Relaxed structures: Pm-3m LaCd(100) on Fm-3m CaO(100)

4 cells of LaCd(100) on 5 of CaO(100), with [001] along [01-3]; the film is strained by −3.0% and −3.0% in the plane and +5.2% along its normal. The learned potential PET-MAD placed the film on the substrate, for up to three pairs of terminations. DFT then relaxed up to 6 Å on each side of the interface, with the rest of the substrate held and the rest of the film rigid, and the same atoms of each slab alone.

The interface (40 Ca, 12 Cd, 12 La and 40 O atoms), relaxed in r2SCAN+rVV10:
104
Lattice="3.3892 6.7783 0 -6.7783 3.3892 0 0 0 43.2" pbc="T T F"
Ca -1.694 1.692 6.738
Ca -5.083 5.081 6.738
Ca -1.694 5.081 6.738
Ca 1.696 5.081 6.738
Ca -1.694 8.47 6.738
O -3.39 3.386 6.769
O -0.001 3.386 6.769
O -3.39 6.775 6.769
O -0.001 6.775 6.769
O 3.389 6.775 6.769
O -1.695 1.694 9.114
Ca -6.778 3.388 9.104
Ca -3.389 3.388 9.104
Ca 0.001 3.388 9.104
O -5.085 5.084 9.114
O -1.695 5.084 9.114
O 1.694 5.084 9.114
Ca -3.389 6.777 9.104
Ca 0.001 6.777 9.104
O -1.695 8.473 9.114
O 0 0 11.496
Ca -1.695 1.695 11.496
O -3.389 3.389 11.496
O 0 3.389 11.496
Ca -5.084 5.084 11.496
Ca -1.695 5.084 11.496
Ca 1.695 5.084 11.496
O -3.389 6.778 11.496
O 0 6.778 11.496
Ca -1.695 8.473 11.496
Ca 0 0 13.892
O -1.695 1.695 13.892
Ca -3.389 3.389 13.892
Ca 0 3.389 13.892
O -5.084 5.084 13.892
O -1.695 5.084 13.892
O 1.695 5.084 13.892
Ca -3.389 6.778 13.892
Ca 0 6.778 13.892
O -1.695 8.473 13.892
O 0 0 16.289
Ca -1.695 1.695 16.289
O -3.389 3.389 16.289
O 0 3.389 16.289
Ca -5.084 5.084 16.289
Ca -1.695 5.084 16.289
Ca 1.695 5.084 16.289
O -3.389 6.778 16.289
O 0 6.778 16.289
Ca -1.695 8.473 16.289
Ca 0 0 18.685
O -1.695 1.695 18.685
Ca -3.389 3.389 18.685
Ca 0 3.389 18.685
O -5.084 5.084 18.685
O -1.695 5.084 18.685
O 1.695 5.084 18.685
Ca -3.389 6.778 18.685
Ca 0 6.778 18.685
O -1.695 8.473 18.685
Ca -1.695 8.471 21.036
O -0.023 0.013 21.071
Ca -1.691 1.704 21.081
O -3.374 3.415 21.064
O 0 3.385 21.107
Ca -5.096 5.084 21.084
Ca -1.68 5.085 21.08
Ca 1.697 5.068 21.08
O -3.399 6.751 21.072
O 0.027 6.766 21.063
O -1.68 8.476 23.271
Ca -3.422 3.401 23.405
Ca -3.344 6.784 23.439
Ca 0.009 6.807 23.414
Ca -3.397 10.113 23.43
O -1.748 1.737 23.537
Ca 0.011 3.39 23.526
O -5.127 5.021 23.537
O 1.751 5.034 23.495
O -1.648 5.138 23.519
La -2.204 1.886 26.197
La -5.245 4.589 26.227
La -1.492 5.522 26.244
La 2.102 4.901 26.319
Cd -1.774 8.468 28.146
Cd 0.002 3.32 28.386
Cd -3.43 5.365 28.68
Cd 1.88 6.954 28.697
La -0.704 6.065 30.449
La -2.6 2.767 30.458
La -5.909 4.289 30.564
La -4.197 7.716 30.57
Cd 0.032 3.507 32.65
Cd -3.358 5.202 32.65
Cd 1.726 6.897 32.65
Cd -1.663 8.591 32.65
La -2.514 2.65 34.694
La -5.903 4.344 34.694
La -0.82 6.039 34.694
La -4.209 7.733 34.694
Cd 0.03 3.498 36.63
Cd -3.359 5.192 36.63
Cd 1.725 6.887 36.63
Cd -1.664 8.582 36.63

The strained slab of Pm-3m LaCd(100) alone (12 Cd and 12 La atoms), relaxed in r2SCAN+rVV10:
24
Lattice="3.3892 6.7783 0 -6.7783 3.3892 0 0 0 23.04" pbc="T T F"
La -2.481 2.648 6.478
La -5.87 4.343 6.478
La -0.786 6.038 6.478
La -4.176 7.732 6.478
Cd 0.061 3.497 8.395
Cd -3.329 5.191 8.395
Cd 1.755 6.886 8.395
Cd -1.634 8.58 8.395
La -2.482 2.65 10.466
La -5.871 4.345 10.466
La -0.787 6.039 10.466
La -4.176 7.734 10.466
Cd 0.06 3.498 12.537
Cd -3.329 5.192 12.537
Cd 1.755 6.887 12.537
Cd -1.635 8.581 12.537
La -2.486 2.64 14.582
La -5.875 4.335 14.582
La -0.791 6.029 14.582
La -4.18 7.724 14.582
Cd 0.059 3.488 16.518
Cd -3.331 5.183 16.518
Cd 1.753 6.877 16.518
Cd -1.636 8.572 16.518

The interface (40 Ca, 12 Cd, 12 La and 40 O atoms), relaxed in r2SCAN+rVV10:
104
Lattice="3.3892 6.7783 0 -6.7783 3.3892 0 0 0 43.2" pbc="T T F"
Ca -1.694 1.692 6.912
O -3.39 3.386 6.943
O -0.001 3.386 6.943
Ca -5.083 5.081 6.912
Ca -1.694 5.081 6.912
Ca 1.696 5.081 6.912
O -3.39 6.775 6.943
O -0.001 6.775 6.943
O 3.389 6.775 6.943
Ca -1.694 8.47 6.912
O -1.695 1.694 9.288
Ca -6.778 3.388 9.278
Ca -3.389 3.388 9.278
Ca 0.001 3.388 9.278
O -5.085 5.084 9.288
O -1.695 5.084 9.288
O 1.694 5.084 9.288
Ca -3.389 6.777 9.278
Ca 0.001 6.777 9.278
O -1.695 8.473 9.288
O 0 0 11.669
Ca -1.695 1.695 11.669
O -3.389 3.389 11.669
O 0 3.389 11.669
Ca -5.084 5.084 11.669
Ca -1.695 5.084 11.669
Ca 1.695 5.084 11.669
O -3.389 6.778 11.669
O 0 6.778 11.669
Ca -1.695 8.473 11.669
Ca 0 0 14.066
O -1.695 1.695 14.066
Ca -3.389 3.389 14.066
Ca 0 3.389 14.066
O -5.084 5.084 14.066
O -1.695 5.084 14.066
O 1.695 5.084 14.066
Ca -3.389 6.778 14.066
Ca 0 6.778 14.066
O -1.695 8.473 14.066
O 0 0 16.462
Ca -1.695 1.695 16.462
O -3.389 3.389 16.462
O 0 3.389 16.462
Ca -5.084 5.084 16.462
Ca -1.695 5.084 16.462
Ca 1.695 5.084 16.462
O -3.389 6.778 16.462
O 0 6.778 16.462
Ca -1.695 8.473 16.462
Ca 0 0 18.859
O -1.695 1.695 18.859
Ca -3.389 3.389 18.859
Ca 0 3.389 18.859
O -5.084 5.084 18.859
O -1.695 5.084 18.859
O 1.695 5.084 18.859
Ca -3.389 6.778 18.859
Ca 0 6.778 18.859
O -1.695 8.473 18.859
Ca -1.696 1.694 21.232
Ca -5.084 5.085 21.234
Ca -1.696 8.471 21.234
O -3.383 3.402 21.253
O -0.002 3.4 21.266
Ca -1.686 5.084 21.259
Ca 1.685 5.082 21.259
O -3.389 6.778 21.266
O 0.001 6.765 21.266
O 3.381 6.764 21.253
O -1.697 1.694 23.516
O -5.075 5.081 23.536
O -1.705 8.474 23.537
Ca -6.74 3.387 23.623
Ca -3.434 3.39 23.625
Ca -3.389 6.777 23.631
Ca -0.021 3.295 23.654
O -1.681 5.109 23.667
O 1.68 5.056 23.666
Ca 0.019 6.87 23.653
Cd 1.548 4.951 25.993
Cd -1.537 5.204 25.992
Cd -0.465 0.899 26.689
Cd -2.887 2.451 26.671
La -4.37 5.251 27.822
La -2.384 8.277 27.817
La -0.685 3.62 28.597
La 0.689 6.526 28.598
Cd 0.197 0.654 30.138
Cd -3.579 2.709 30.145
Cd -2.054 6.031 30.295
Cd -4.717 7.506 30.289
La -0.846 3.38 32.372
La -4.235 5.074 32.372
La 0.849 6.769 32.372
La -2.54 8.463 32.372
Cd 0.003 0.836 34.485
Cd -3.386 2.531 34.485
Cd 1.698 4.226 34.485
Cd -1.691 5.92 34.485
La -0.844 3.373 36.366
La -4.233 5.068 36.366
La 0.85 6.762 36.366
La -2.539 8.457 36.366

The strained slab of Pm-3m LaCd(100) alone (12 Cd and 12 La atoms), relaxed in r2SCAN+rVV10:
24
Lattice="3.3892 6.7783 0 -6.7783 3.3892 0 0 0 23.04" pbc="T T F"
Cd 0 0.851 6.384
Cd -3.389 2.523 6.383
Cd 1.674 4.207 6.387
Cd -1.69 5.912 6.386
La -0.858 3.374 8.42
La -4.236 5.063 8.414
La 0.848 6.764 8.412
La -2.549 8.46 8.406
Cd -0.001 0.83 10.472
Cd -3.401 2.521 10.474
Cd 1.693 4.22 10.47
Cd -1.698 5.925 10.472
La -0.853 3.375 12.535
La -4.242 5.069 12.535
La 0.842 6.764 12.535
La -2.547 8.458 12.535
Cd -0.003 0.832 14.648
Cd -3.393 2.526 14.648
Cd 1.691 4.221 14.648
Cd -1.698 5.915 14.648
La -0.851 3.368 16.529
La -4.24 5.063 16.529
La 0.844 6.757 16.529
La -2.546 8.452 16.529
